Relaxed point defects in SrZn2P2 (P-3m1)

Each is one defect in a periodic cell, named by the atoms that it adds and removes. Nearby atoms may have rearranged, and its site needn't be the most stable one. Unless it was free, the lattice is the bulk crystal's, which may come from another functional.

One P vacancy (P19Sr10Zn20, charge +3), loosely relaxed in r2SCAN:
49
Lattice="-6.12 -3.5334 -7.1024 -10.1999 3.5334 0 4.08 7.0667 -7.1024" pbc="T T T"
P -8.15 4.715 -12.252
P -4.05 4.751 -12.165
Zn -4.053 2.291 -11.594
Zn -10.211 5.834 -11.595
Zn -6.166 5.96 -11.588
Zn -4.551 4.437 -9.887
Zn 0.452 4.435 -9.881
Zn -12.249 4.685 -9.766
Zn -6.112 8.242 -9.762
Zn -6.159 1.142 -9.731
Zn -10.202 1.21 -9.736
Zn -8.165 4.673 -9.725
P -8.154 2.347 -9.065
P -4.073 2.33 -9.051
P -12.24 2.351 -9.066
P -10.212 5.855 -9.055
P -6.138 -1.192 -9.031
P -6.134 5.902 -9.037
P 2.04 5.889 -9.028
Sr -12.25 0.024 -7.086
Sr -8.168 0.04 -7.114
Sr -4.05 -0.004 -7.126
Sr -10.188 3.524 -7.103
Sr -6.119 3.53 -7.066
Sr -8.18 7.05 -7.061
Sr -6.12 10.587 -7.104
Sr -2.028 3.465 -7.036
Sr -4.15 7.089 -7.028
Sr 0.094 7.112 -7.01
P -4.052 4.713 -5.152
P -14.305 1.207 -5.058
P -10.216 1.207 -5.132
P -6.114 1.162 -5.063
P -2.011 1.189 -5.139
P -8.151 4.713 -5.118
P 0.003 4.725 -5.147
P -6.118 8.233 -5.147
Zn -6.107 -1.157 -4.682
Zn -12.205 2.417 -4.489
Zn -8.217 2.387 -4.49
Zn -3.999 2.372 -4.487
Zn -6.104 5.868 -4.452
Zn -2.024 5.891 -4.464
Zn 0.034 2.357 -4.445
Zn -6.129 1.699 -2.78
Zn -2.035 1.176 -2.657
Zn -8.177 4.741 -2.628
P -8.185 2.349 -1.925
P -4.069 2.355 -1.939

One P vacancy (P19Sr10Zn20, charge -3), loosely relaxed in r2SCAN:
49
Lattice="-6.12 -3.5334 -7.1024 -10.1999 3.5334 0 4.08 7.0667 -7.1024" pbc="T T T"
P -8.152 4.695 -12.254
P -4.059 4.741 -12.244
Zn -4.075 2.41 -11.572
Zn -10.182 5.928 -11.576
Zn -6.081 5.86 -11.563
Zn -2.019 5.865 -11.153
Zn -6.131 1.14 -9.737
Zn -10.159 1.19 -9.728
Zn -12.271 4.638 -9.748
Zn -8.208 4.711 -9.724
Zn -6.139 8.31 -9.733
Zn -3.912 4.801 -9.58
Zn -0.239 4.791 -9.549
P -12.242 2.311 -9.086
P -4.106 2.261 -9.102
P -8.126 2.365 -9.065
P -10.247 5.78 -9.11
P -6.216 5.934 -9.1
P 2.079 5.955 -9.098
Sr -2.056 3.6 -7.255
Sr -12.232 -0.091 -7.151
Sr -4.044 7.036 -7.223
Sr -0.031 7.034 -7.203
Sr -8.23 7.124 -7.194
Sr -6.117 -3.507 -7.114
Sr -8.141 -0.005 -7.085
Sr -4.087 -0.017 -7.093
Sr -10.199 3.517 -7.124
Sr -6.042 3.567 -7.145
P -10.191 1.176 -5.17
P -2.03 1.199 -5.184
P -8.141 4.725 -5.19
P -4.05 4.723 -5.158
P -0.001 4.728 -5.16
P -6.112 8.255 -5.195
P -6.1 1.137 -5.11
P -14.29 1.192 -5.13
Zn -12.255 2.338 -4.474
Zn -8.094 2.332 -4.464
Zn -4.104 2.347 -4.451
Zn 0.011 2.37 -4.521
Zn -6.096 5.902 -4.53
Zn -2.018 5.902 -4.483
Zn -2.023 1.206 -2.635
Zn -8.196 4.714 -2.64
Zn -6.111 0.959 -2.359
P -8.201 2.415 -2.002
P -3.997 2.417 -1.981
P -0.003 2.367 -2

One P vacancy (P19Sr10Zn20, charge +1), loosely relaxed in r2SCAN:
49
Lattice="-6.12 -3.5334 -7.1024 -10.1999 3.5334 0 4.08 7.0667 -7.1024" pbc="T T T"
P -8.148 4.717 -12.264
P -4.054 4.728 -12.214
Zn -4.077 2.344 -11.583
Zn -10.184 5.899 -11.585
Zn -6.114 5.899 -11.585
Zn -2.034 5.874 -11.194
Zn -6.135 1.163 -9.759
Zn -8.13 4.699 -9.751
Zn -4.095 4.685 -9.787
Zn 0.051 4.668 -9.8
Zn -6.146 8.226 -9.758
Zn -10.206 1.18 -9.743
Zn -12.239 4.701 -9.739
P -12.242 2.341 -9.073
P -8.157 2.348 -9.077
P -4.067 2.356 -9.075
P -10.198 5.899 -9.082
P -6.089 5.884 -9.071
P 2.004 5.879 -9.07
Sr -6.117 -3.517 -7.095
Sr -12.256 -0.005 -7.098
Sr -8.138 0.002 -7.093
Sr -4.094 -0.006 -7.103
Sr -10.199 3.531 -7.115
Sr -6.104 3.518 -7.098
Sr -2.039 3.504 -7.102
Sr -8.164 7.062 -7.11
Sr -4.103 7.083 -7.087
Sr 0.032 7.09 -7.081
P -10.208 1.186 -5.151
P -2.033 1.194 -5.159
P -4.063 4.722 -5.163
P 0.001 4.722 -5.169
P -6.116 1.129 -5.087
P -14.318 1.214 -5.109
P -8.149 4.713 -5.149
P -6.111 8.253 -5.15
Zn -12.233 2.372 -4.489
Zn -8.169 2.362 -4.49
Zn -4.057 2.371 -4.479
Zn 0.017 2.358 -4.484
Zn -6.11 5.896 -4.474
Zn -2.025 5.896 -4.48
Zn -2.049 1.169 -2.655
Zn -6.14 1.323 -2.715
Zn -8.167 4.704 -2.648
P -8.196 2.323 -1.963
P -4.091 2.34 -1.965
P -0.008 2.345 -1.976

One P vacancy (P19Sr10Zn20, charge -1), loosely relaxed in r2SCAN:
49
Lattice="-6.12 -3.5334 -7.1024 -10.1999 3.5334 0 4.08 7.0667 -7.1024" pbc="T T T"
P -4.057 4.747 -12.255
P -8.163 4.722 -12.222
Zn -4.074 2.393 -11.576
Zn -10.2 5.897 -11.598
Zn -6.079 5.875 -11.57
Zn -2.066 5.91 -11.213
Zn -6.154 1.152 -9.751
Zn -0.05 4.693 -9.8
Zn -10.178 1.221 -9.716
Zn -12.272 4.676 -9.749
Zn -3.873 4.692 -9.669
Zn -8.14 4.752 -9.717
Zn -6.174 8.254 -9.746
P -12.254 2.331 -9.076
P -4.111 2.285 -9.099
P -8.15 2.405 -9.065
P -10.261 5.931 -9.08
P -6.083 5.894 -9.089
P 1.945 5.895 -9.096
Sr -3.99 7.032 -7.236
Sr -12.234 -0.073 -7.148
Sr -8.129 0.023 -7.093
Sr -4.122 -0.005 -7.108
Sr -10.198 3.524 -7.112
Sr -6.078 3.54 -7.11
Sr -2.082 3.499 -7.105
Sr -8.152 7.076 -7.136
Sr 0.004 7.117 -7.096
P -10.21 1.181 -5.161
P -2.04 1.194 -5.163
P -8.147 4.717 -5.174
P -4.059 4.728 -5.154
P 0.001 4.734 -5.179
P -6.101 8.252 -5.179
P -14.333 1.213 -5.121
P -6.108 1.153 -5.089
Zn -8.114 2.333 -4.457
Zn -12.239 2.362 -4.515
Zn 0.015 2.367 -4.492
Zn -6.1 5.901 -4.512
Zn -2.027 5.906 -4.473
Zn -4.11 2.363 -4.437
Zn -8.191 4.688 -2.657
Zn -2.07 1.19 -2.638
Zn -6.042 0.99 -2.42
P -0.015 2.335 -2
P -8.243 2.367 -2
P -4.02 2.44 -1.972
Sr -0.016 0.003 -0.015

One P vacancy (P19Sr10Zn20, charge +2, atomic moments summing to 0.3 μB), loosely relaxed in r2SCAN:
49
Lattice="-6.12 -3.5334 -7.1024 -10.1999 3.5334 0 4.08 7.0667 -7.1024" pbc="T T T"
P -8.146 4.714 -12.252
P -4.058 4.733 -12.182
Zn -4.062 2.311 -11.578
Zn -10.198 5.845 -11.588
Zn -6.141 5.929 -11.591
Zn -4.339 4.549 -9.823
Zn 0.273 4.538 -9.833
Zn -6.122 8.237 -9.761
Zn -6.154 1.148 -9.742
Zn -10.208 1.204 -9.736
Zn -12.247 4.695 -9.747
Zn -8.148 4.684 -9.737
P -6.138 -1.191 -9.05
P -8.156 2.35 -9.065
P -4.079 2.332 -9.052
P -12.245 2.352 -9.062
P -10.203 5.868 -9.064
P -6.119 5.895 -9.057
P 2.033 5.887 -9.051
Sr -6.12 -3.528 -7.097
Sr -12.245 0.02 -7.089
Sr -8.16 0.026 -7.102
Sr -4.07 -0.012 -7.109
Sr -10.193 3.523 -7.106
Sr -6.116 3.536 -7.078
Sr -2.033 3.52 -7.087
Sr -8.168 7.053 -7.083
Sr -4.102 7.059 -7.08
Sr 0.03 7.081 -7.071
P -2.02 1.195 -5.156
P -6.11 1.148 -5.071
P -14.313 1.202 -5.071
P -10.211 1.197 -5.137
P -8.151 4.711 -5.128
P -4.061 4.718 -5.148
P 0.007 4.724 -5.148
P -6.113 8.235 -5.148
Zn -6.119 -1.177 -4.468
Zn -12.216 2.398 -4.49
Zn -8.192 2.375 -4.492
Zn -4.016 2.376 -4.488
Zn 0.024 2.358 -4.469
Zn -6.108 5.879 -4.457
Zn -2.024 5.891 -4.468
Zn -2.043 1.176 -2.661
Zn -6.128 1.54 -2.745
Zn -8.176 4.734 -2.633
P -4.073 2.36 -1.951
P -8.188 2.349 -1.943

One P vacancy (P19Sr10Zn20, charge -2, atomic moments summing to 0.4 μB), loosely relaxed in r2SCAN:
49
Lattice="-6.12 -3.5334 -7.1024 -10.1999 3.5334 0 4.08 7.0667 -7.1024" pbc="T T T"
P -4.062 4.742 -12.255
P -8.158 4.713 -12.238
Zn -4.076 2.403 -11.573
Zn -10.191 5.914 -11.585
Zn -6.079 5.868 -11.568
Zn -2.047 5.884 -11.168
Zn -6.146 1.144 -9.741
Zn -10.165 1.2 -9.723
Zn -12.272 4.66 -9.75
Zn -8.177 4.74 -9.724
Zn -0.143 4.735 -9.681
Zn -6.154 8.285 -9.732
Zn -3.902 4.749 -9.626
P -12.245 2.321 -9.083
P -4.112 2.275 -9.1
P -8.14 2.388 -9.064
P -10.248 5.856 -9.092
P -6.154 5.913 -9.094
P 2.01 5.913 -9.102
Sr -2.053 3.572 -7.199
Sr -4.017 7.037 -7.233
Sr -8.181 7.095 -7.159
Sr -0.023 7.069 -7.155
Sr -12.229 -0.081 -7.147
Sr -8.133 0.012 -7.087
Sr -4.109 -0.012 -7.099
Sr -10.197 3.518 -7.122
Sr -6.068 3.549 -7.125
P -10.202 1.18 -5.162
P -2.031 1.204 -5.183
P -8.141 4.72 -5.182
P -4.05 4.721 -5.158
P -0.002 4.732 -5.165
P -6.105 8.255 -5.187
P -6.105 1.143 -5.093
P -14.308 1.201 -5.114
Zn -8.105 2.332 -4.456
Zn -12.244 2.353 -4.503
Zn 0.016 2.371 -4.508
Zn -6.093 5.901 -4.521
Zn -2.023 5.908 -4.475
Zn -4.105 2.352 -4.448
Zn -8.191 4.703 -2.651
Zn -2.049 1.191 -2.646
Zn -6.084 0.972 -2.38
P -0.012 2.347 -2.002
P -8.22 2.399 -1.995
P -4.011 2.422 -1.98
Sr -0.01 0.012 -0.012

One Sr vacancy (P20Sr9Zn20, charge -2), loosely relaxed in r2SCAN:
49
Lattice="-6.12 -3.5334 -7.1024 -10.1999 3.5334 0 4.08 7.0667 -7.1024" pbc="T T T"
P -12.23 4.708 -12.2
P -8.151 4.726 -12.235
P -4.078 4.718 -12.205
Zn -4.024 2.381 -11.617
Zn -10.228 5.914 -11.603
Zn -6.084 5.9 -11.574
Zn -6.114 1.16 -9.753
Zn 0.025 4.727 -9.757
Zn -10.215 1.158 -9.726
Zn -12.247 4.687 -9.731
Zn -8.185 4.719 -9.727
Zn -4.099 4.719 -9.73
Zn -6.132 8.293 -9.712
P -8.166 2.342 -9.072
P 2.055 5.899 -9.08
P -12.251 2.317 -9.041
P -4.085 2.342 -9.047
P -10.203 5.883 -9.042
P -6.14 5.901 -9.04
P -2.042 5.889 -9.037
Sr -8.109 -0.088 -7.116
Sr -4.121 -0.084 -7.113
Sr -12.33 -0.02 -7.1
Sr -10.204 3.546 -7.101
Sr -6.122 3.526 -7.107
Sr -2.025 3.523 -7.115
Sr -8.132 7.147 -7.103
Sr 0.087 7.076 -7.119
Sr -4.119 7.152 -7.103
P -10.195 1.173 -5.178
P -6.101 1.158 -5.179
P -2.032 1.179 -5.179
P -8.153 4.724 -5.168
P 0.012 4.75 -5.175
P -14.29 1.162 -5.136
P -4.073 4.721 -5.145
Zn -6.105 -1.231 -4.503
Zn -12.264 2.337 -4.456
Zn -8.136 2.346 -4.487
Zn -4.052 2.34 -4.498
Zn 0.009 2.381 -4.486
Zn -6.124 5.907 -4.463
Zn -2.023 5.906 -4.49
Zn -2.005 1.147 -2.618
Zn -6.151 1.159 -2.649
Zn -8.214 4.677 -2.6
P -8.159 2.341 -2.015
P -4.085 2.336 -1.986
P -0.003 2.355 -2.018

One Zn vacancy (P20Sr10Zn19, charge -1, atomic moments summing to 0.6 μB), loosely relaxed in r2SCAN:
49
Lattice="-6.12 -3.5334 -7.1024 -10.1999 3.5334 0 4.08 7.0667 -7.1024" pbc="T T T"
P -12.234 4.719 -12.233
P -8.139 4.719 -12.218
P -4.123 4.671 -12.248
Zn -4.096 2.366 -11.582
Zn -10.172 5.918 -11.581
Zn -6.089 5.885 -11.579
Zn -3.993 4.736 -9.835
Zn -0.124 4.768 -9.848
Zn -10.205 1.147 -9.714
Zn -6.122 1.152 -9.719
Zn -12.259 4.693 -9.716
Zn -8.171 4.704 -9.73
Zn -6.121 8.248 -9.739
P -8.161 2.338 -9.052
P -4.087 2.334 -9.061
P -10.214 5.888 -9.076
P -6.112 5.887 -9.078
P 2.031 5.875 -9.072
P -12.254 2.334 -9.049
P -2.056 5.866 -8.995
Sr -6.118 -3.492 -7.061
Sr -12.221 -0.034 -7.117
Sr -2.047 3.534 -7.107
Sr -10.202 3.554 -7.102
Sr -6.108 3.556 -7.1
Sr -0.024 7.037 -7.121
Sr -8.182 7.073 -7.125
Sr -4.059 7.068 -7.117
Sr -8.083 -0.034 -7.034
Sr -4.144 -0.019 -7.023
P -6.117 1.269 -5.156
P -14.21 1.138 -5.15
P -10.163 1.195 -5.138
P -2.044 1.183 -5.124
P -0.012 4.702 -5.121
P -8.17 4.765 -5.141
P -4.061 4.758 -5.119
Zn -12.228 2.324 -4.475
Zn -8.096 2.417 -4.486
Zn -4.111 2.403 -4.477
Zn -0.008 2.363 -4.466
Zn -6.11 5.912 -4.457
Zn -2.022 5.911 -4.461
Zn -6.127 1.022 -2.76
Zn -2.055 1.155 -2.625
Zn -8.173 4.683 -2.618
P -8.155 2.338 -1.968
P -4.082 2.329 -1.966
P -0.002 2.334 -1.961

One interstitial P atom (P21Sr10Zn20, charge +1), loosely relaxed in r2SCAN:
51
Lattice="-6.12 -3.5334 -7.1024 -10.1999 3.5334 0 4.08 7.0667 -7.1024" pbc="T T T"
P -4.145 4.489 -12.259
P -8.105 4.678 -12.245
Zn -4.09 2.167 -11.576
Zn -2.028 5.25 -11.622
Zn -10.155 5.777 -11.576
Zn -6.076 5.853 -11.545
Zn 0.143 4.537 -9.787
Zn -6.176 1.136 -9.715
Zn -10.156 1.26 -9.699
Zn -4.183 4.449 -9.721
Zn -12.231 4.678 -9.717
Zn -8.129 4.657 -9.714
Zn -6.062 8.236 -9.72
P -1.986 5.55 -9.135
P -10.162 5.819 -9.059
P -6.084 5.847 -9.055
P 2.054 5.846 -9.072
P -6.185 -1.15 -9.003
P -4.114 2.212 -9.009
P -12.224 2.362 -9.02
P -8.126 2.352 -9.011
Sr -0.038 6.997 -7.165
Sr -3.976 7.097 -7.214
Sr -2.049 3.421 -7.072
Sr -10.167 3.528 -7.074
Sr -8.138 7.04 -7.107
Sr -6.163 10.539 -7.123
Sr -12.171 0.043 -7.006
Sr -8.089 -0.009 -6.957
Sr -4.076 -0.046 -7.031
Sr -6.104 3.54 -7.049
P -14.212 1.075 -5.159
P -2.025 1.136 -5.098
P -10.146 1.184 -5.086
P -0.019 4.648 -5.147
P -4.028 4.734 -5.129
P -8.154 4.784 -5.121
P -6.081 8.187 -5.145
P -6.061 1.257 -4.943
Zn -1.988 5.881 -4.459
Zn -12.196 2.339 -4.439
Zn -0.013 2.349 -4.438
Zn -3.942 2.444 -4.382
Zn -8.215 2.531 -4.431
Zn -6.067 5.873 -4.442
P -7.037 -0.004 -3.313
Zn -2.021 1.138 -2.611
Zn -6.074 1.955 -2.563
Zn -8.213 4.894 -2.579
P -3.968 2.448 -1.865
P -8.205 2.614 -1.916

One interstitial P atom (P21Sr10Zn20, charge +3), relaxed in r2SCAN:
51
Lattice="-6.12 -3.5334 -7.1024 -10.1999 3.5334 0 4.08 7.0667 -7.1024" pbc="T T T"
P -8.021 4.655 -12.266
P -3.858 4.587 -12.223
P -12.231 4.917 -12.216
Zn -4.353 2.165 -11.491
P -2.057 3.523 -11.396
Zn -9.849 5.789 -11.437
Zn -6.251 6.007 -11.422
Zn -6.204 1.142 -9.72
Zn -10.192 1.164 -9.714
Zn -12.249 4.644 -9.677
Zn -8.109 4.63 -9.651
Zn -4.12 4.729 -9.676
Zn -6.089 8.258 -9.725
Zn 0.016 4.711 -9.648
P -12.254 2.327 -9.053
P -4.133 2.322 -9.092
P -10.165 5.85 -9.065
P -2.037 5.929 -9.056
P 2.035 5.872 -9.102
P -8.171 2.329 -9.049
P -6.111 5.904 -9.038
Sr -2.092 3.515 -7.154
Sr -12.23 -0.011 -7.116
Sr -8.129 -0.002 -7.102
Sr -4.123 -0.005 -7.13
Sr -10.195 3.513 -7.1
Sr -6.118 3.556 -7.102
Sr -8.165 7.065 -7.098
Sr -4.049 7.101 -7.093
Sr 0.049 7.053 -7.132
P -2.074 1.161 -5.167
P -6.106 1.282 -5.166
P -0.093 4.64 -5.2
P -8.163 4.737 -5.163
P -14.431 1.084 -5.106
P -10.183 1.171 -5.143
P -4.07 4.758 -5.149
Zn -0.012 2.317 -4.495
Zn -8.146 2.395 -4.471
Zn -4.054 2.401 -4.454
Zn -12.114 2.434 -4.399
Zn -6.115 5.694 -4.352
Zn -2.042 5.861 -4.432
Zn -6.038 -0.845 -4.33
Zn -2.075 1.204 -2.656
Zn -8.192 4.722 -2.66
Zn -6.1 1.252 -2.588
P -8.133 2.359 -1.99
P -0.025 2.36 -2.01
P -4.071 2.366 -1.946
Sr -10.175 3.545 -0.274

One interstitial P atom (P21Sr10Zn20, charge -1), loosely relaxed in r2SCAN:
51
Lattice="-6.12 -3.5334 -7.1024 -10.1999 3.5334 0 4.08 7.0667 -7.1024" pbc="T T T"
P -4.079 4.583 -12.301
P -8.134 4.68 -12.225
Zn -4.04 2.245 -11.582
Zn -6.054 5.811 -11.581
Zn -10.179 5.817 -11.525
P -2.789 6.723 -9.827
Zn -6.146 1.092 -9.689
Zn -10.158 1.201 -9.7
Zn -4.104 4.495 -9.738
Zn -8.134 4.631 -9.687
Zn -12.223 4.662 -9.702
Zn -6.032 8.218 -9.708
Zn 0.035 4.519 -9.643
P -4.098 2.201 -9.057
P -6.11 5.826 -9.097
P -6.166 -1.209 -9.004
P -12.226 2.331 -9.011
P -8.128 2.321 -9.036
P -10.149 5.747 -9.011
P 2.068 5.799 -9.014
P -1.948 5.26 -8.597
Sr -3.979 6.982 -7.153
Sr -8.141 -0.016 -7.082
Sr -4.074 -0.048 -7.08
Sr -10.154 3.46 -7.056
Sr -6.056 3.579 -7.15
Sr -8.133 7.009 -7.089
Sr -0.044 6.977 -7.145
Sr -6.116 10.542 -7.076
Sr -12.242 -0.016 -7.023
Sr -2.022 3.228 -6.874
P -6.061 1.297 -5.342
P -10.147 1.125 -5.101
P 0.023 4.636 -5.092
P -8.13 4.706 -5.116
P -4.034 4.679 -5.078
P -6.07 8.172 -5.136
P -2.012 1.024 -5.013
P -14.303 1.141 -5.035
Zn -6.136 -1.14 -4.732
Zn -4.031 2.322 -4.456
Zn -8.108 2.366 -4.485
Zn -1.994 5.859 -4.459
Zn -12.212 2.23 -4.385
Zn 0.03 2.29 -4.401
Zn -6.073 5.845 -4.431
Zn -6.061 1.734 -2.723
Zn -2.043 1.09 -2.553
Zn -8.205 4.802 -2.579
P -8.176 2.541 -1.953
P -4.025 2.408 -1.912

One interstitial P atom (P21Sr10Zn20, charge -3), loosely relaxed in r2SCAN:
51
Lattice="-6.12 -3.5334 -7.1024 -10.1999 3.5334 0 4.08 7.0667 -7.1024" pbc="T T T"
Sr -12.217 7.061 -14.175
P -4.183 4.835 -12.498
P -8.193 4.737 -12.279
Zn -4.039 2.309 -12.007
Zn -10.365 5.783 -11.664
Zn -6.129 5.922 -11.689
P -2.328 2.994 -10.739
Zn -10.186 1.255 -9.766
Zn 0.007 4.621 -9.766
Zn -6.053 1.218 -9.668
Zn -4.006 4.508 -9.729
Zn -8.115 4.716 -9.738
Zn -6.095 8.251 -9.727
Zn -12.389 4.701 -9.413
P -6.032 5.862 -9.221
P -6.115 -1.173 -9.063
P -12.257 2.381 -9.103
P -8.139 2.39 -9.091
P -1.992 5.946 -9.131
P 2.063 5.897 -9.13
P -10.094 5.793 -8.982
P -4.275 2.275 -8.543
Sr -3.975 7.016 -7.253
Sr -8.112 0.086 -7.153
Sr -2 3.557 -7.166
Sr -8.139 7.018 -7.246
Sr 0.002 7.107 -7.186
Sr -12.227 0.031 -7.107
Sr -10.184 3.562 -7.097
Sr -4.107 -0.029 -6.982
Sr -6.182 3.645 -7.033
P -6.07 7.984 -5.697
P -10.179 1.222 -5.173
P -14.187 1.202 -5.134
P -6.111 1.217 -5.081
P -1.999 1.258 -5.136
P -8.18 4.732 -5.11
P -4.024 4.736 -5.144
P 0.037 4.748 -5.122
Zn -6.099 5.943 -4.579
Zn -6.169 -1.23 -4.496
Zn -12.188 2.425 -4.531
Zn -8.147 2.377 -4.468
Zn -4.05 2.407 -4.51
Zn 0.025 2.407 -4.48
Zn -1.998 5.94 -4.509
Zn -6.098 1.24 -2.6
Zn -2.021 1.199 -2.629
Zn -8.176 4.736 -2.625
P -8.149 2.398 -1.967
P -4.052 2.432 -1.992

One interstitial P atom (P21Sr10Zn20, charge +2, atomic moments summing to 0.5 μB), relaxed in r2SCAN:
51
Lattice="-6.12 -3.5334 -7.1024 -10.1999 3.5334 0 4.08 7.0667 -7.1024" pbc="T T T"
P -4.107 4.531 -12.242
P -8.107 4.666 -12.239
Zn -4.074 2.191 -11.553
Zn -1.963 5.283 -11.644
Zn -10.153 5.776 -11.562
Zn -6.091 5.852 -11.546
Zn 0.13 4.587 -9.791
Zn -6.156 1.131 -9.712
Zn -10.153 1.259 -9.689
Zn -4.219 4.462 -9.711
Zn -12.236 4.68 -9.714
Zn -8.156 4.671 -9.715
Zn -6.119 8.202 -9.725
P -2.037 5.719 -9.168
P -10.194 5.856 -9.059
P 2.048 5.858 -9.062
P -6.136 -1.184 -9.005
P -4.107 2.227 -9
P -12.214 2.353 -9.024
P -8.124 2.351 -9.009
P -6.104 5.84 -9.047
Sr -4.052 -0.057 -7.052
Sr -2.049 3.447 -7.076
Sr -10.172 3.54 -7.086
Sr -6.113 3.541 -7.053
Sr 0.006 7.011 -7.121
Sr -8.155 7.05 -7.1
Sr -4.05 7.068 -7.113
Sr -6.139 10.53 -7.124
Sr -12.158 0.025 -7.018
Sr -8.09 -0.005 -6.994
P -14.182 1.066 -5.17
P -2.013 1.143 -5.107
P -10.158 1.178 -5.093
P -4.039 4.71 -5.114
P -0.006 4.667 -5.143
P -8.149 4.781 -5.123
P -6.089 8.197 -5.13
P -6.08 1.208 -4.927
Zn -12.191 2.35 -4.434
Zn -3.901 2.427 -4.375
Zn 0.003 2.355 -4.442
Zn -8.27 2.54 -4.448
Zn -6.068 5.877 -4.436
Zn -1.986 5.869 -4.444
P -7.212 -0.002 -3.416
Zn -1.98 1.132 -2.617
Zn -6.017 1.88 -2.557
Zn -8.163 4.845 -2.6
P -3.943 2.434 -1.871
P -8.175 2.504 -1.926

One interstitial Sr atom (P20Sr11Zn20, charge +2), loosely relaxed in r2SCAN:
51
Lattice="-6.12 -3.5334 -7.1024 -10.1999 3.5334 0 4.08 7.0667 -7.1024" pbc="T T T"
P -8.044 4.642 -12.286
P -4.102 4.765 -12.223
Zn -4.313 2.215 -11.651
Zn -9.936 5.749 -11.65
Zn -6.124 5.95 -11.579
Sr -2.041 3.534 -10.659
Zn -8.138 4.643 -9.75
Zn -6.201 1.129 -9.739
Zn -10.198 1.154 -9.743
Zn -12.249 4.414 -9.668
Zn 0.241 4.845 -9.659
Zn -4.334 4.85 -9.675
Zn -6.089 8.272 -9.745
P -6.117 -1.185 -9.066
P -8.176 2.337 -9.073
P -4.152 2.319 -9.112
P -10.166 5.833 -9.103
P -2.04 5.947 -9.094
P -12.255 2.223 -9.025
P 2.141 5.943 -9.017
P -6.225 5.957 -9.036
Sr -12.193 -0.029 -7.098
Sr -8.156 0.009 -7.123
Sr -4.072 0.003 -7.107
Sr -10.208 3.511 -7.089
Sr -2.101 3.497 -7.058
Sr -6.136 3.571 -7.118
Sr -8.18 7.061 -7.08
Sr -4.085 7.06 -7.106
Sr 0.046 7.079 -7.137
P -6.102 1.309 -5.188
P -4.084 4.723 -5.155
P -0.094 4.654 -5.194
P -14.198 1.211 -5.101
P -10.17 1.195 -5.135
P -2.031 1.177 -5.148
P -8.173 4.716 -5.143
P -6.116 8.179 -5.116
Zn -6.09 -0.878 -4.533
Zn 0.005 2.322 -4.471
Zn -12.149 2.398 -4.468
Zn -8.153 2.385 -4.468
Zn -4.037 2.388 -4.471
Zn -6.122 5.803 -4.464
Zn -2.066 5.863 -4.463
Zn -2.033 1.202 -2.646
Zn -6.107 1.267 -2.637
Zn -8.194 4.674 -2.648
P -4.054 2.352 -1.979
P -8.146 2.342 -1.949
Sr -10.151 3.557 -0.054

One interstitial Sr atom (P20Sr11Zn20, charge +1, atomic moments summing to 0.4 μB), loosely relaxed in r2SCAN:
51
Lattice="-6.12 -3.5334 -7.1024 -10.1999 3.5334 0 4.08 7.0667 -7.1024" pbc="T T T"
P -8.048 4.643 -12.278
P -4.098 4.786 -12.21
Zn -9.973 5.723 -11.653
Zn -4.311 2.179 -11.634
Zn -6.122 5.949 -11.58
Sr -2.039 3.534 -10.658
Zn -6.18 1.103 -9.741
Zn -10.191 1.156 -9.735
Zn -12.262 4.388 -9.68
Zn -8.14 4.642 -9.745
Zn -4.291 4.879 -9.66
Zn 0.237 4.885 -9.675
Zn -6.091 8.274 -9.742
P -8.164 2.33 -9.08
P -4.152 2.289 -9.117
P -10.173 5.812 -9.115
P -2.019 5.99 -9.099
P -12.257 2.206 -9.019
P -6.218 5.956 -9.038
P 2.145 5.954 -9.015
Sr -16.259 0.032 -7.131
Sr -12.219 -0.033 -7.079
Sr -8.141 0.01 -7.11
Sr -4.084 -0.005 -7.106
Sr -10.2 3.524 -7.106
Sr -2.089 3.51 -7.083
Sr -6.134 3.558 -7.133
Sr -8.214 7.054 -7.097
Sr -4.072 7.067 -7.104
Sr 0.055 7.073 -7.117
P -2.03 1.192 -5.15
P -6.099 1.324 -5.193
P -0.096 4.644 -5.198
P -4.084 4.721 -5.158
P -14.197 1.239 -5.09
P -10.187 1.201 -5.134
P -8.181 4.7 -5.145
P -6.138 8.143 -5.117
Zn -6.08 -0.859 -4.533
Zn 0 2.32 -4.484
Zn -12.171 2.428 -4.471
Zn -8.162 2.377 -4.48
Zn -4.035 2.394 -4.473
Zn -6.139 5.79 -4.468
Zn -2.059 5.859 -4.471
Zn -2.025 1.207 -2.632
Zn -6.095 1.279 -2.637
Zn -8.196 4.666 -2.641
P -8.147 2.342 -1.951
P 0.005 2.338 -1.964
P -4.048 2.365 -1.973

P in place of one Sr atom (P21Sr9Zn20, charge +1), relaxed in r2SCAN:
50
Lattice="-6.12 -3.5334 -7.1024 -10.1999 3.5334 0 4.08 7.0667 -7.1024" pbc="T T T"
P -3.896 4.561 -12.439
P -8.199 4.71 -12.283
Zn -10.208 5.94 -11.613
Zn -6.292 5.971 -11.585
Zn -4.195 2.3 -11.475
Zn -10.203 1.166 -9.758
Zn -8.186 4.677 -9.757
Zn -6.168 1.128 -9.736
Zn -4.029 4.657 -9.717
Zn -0.059 4.685 -9.705
Zn -12.272 4.765 -9.707
Zn -6.076 8.311 -9.68
P -12.266 2.397 -9.193
P -6.082 5.863 -9.196
P -6.118 -1.17 -9.08
P -8.173 2.344 -9.088
P -4.094 2.332 -9.055
P -10.207 5.875 -9.098
P -2.051 5.884 -9.093
P 2.3 6.039 -8.644
Sr -12.332 0.008 -7.158
Sr -4.107 7.116 -7.163
Sr -4.138 -0.088 -7.116
Sr -8.146 -0.031 -7.148
Sr -10.205 3.523 -7.14
Sr -6.135 3.517 -7.131
Sr -2.041 3.518 -7.087
Sr -8.175 7.027 -7.106
Sr -0.036 7.079 -7.104
P 3.508 6.745 -6.779
P -6.172 8.498 -5.358
P -6.119 1.164 -5.196
P -8.188 4.692 -5.198
P -4.084 4.731 -5.185
P -0.023 4.707 -5.17
P -10.2 1.194 -5.128
P -2.039 1.166 -5.1
P -14.197 1.222 -5.001
Zn -12.196 2.381 -4.621
Zn -6.072 -1.181 -4.513
Zn -8.112 2.342 -4.477
Zn -4.098 2.336 -4.47
Zn -6.16 5.708 -4.49
Zn -2.048 5.892 -4.481
Zn 0.01 2.355 -4.444
Zn -6.14 1.188 -2.666
Zn -2 1.194 -2.578
Zn -8.246 4.681 -2.603
P -4.092 2.348 -1.982
P -8.131 2.36 -2.013
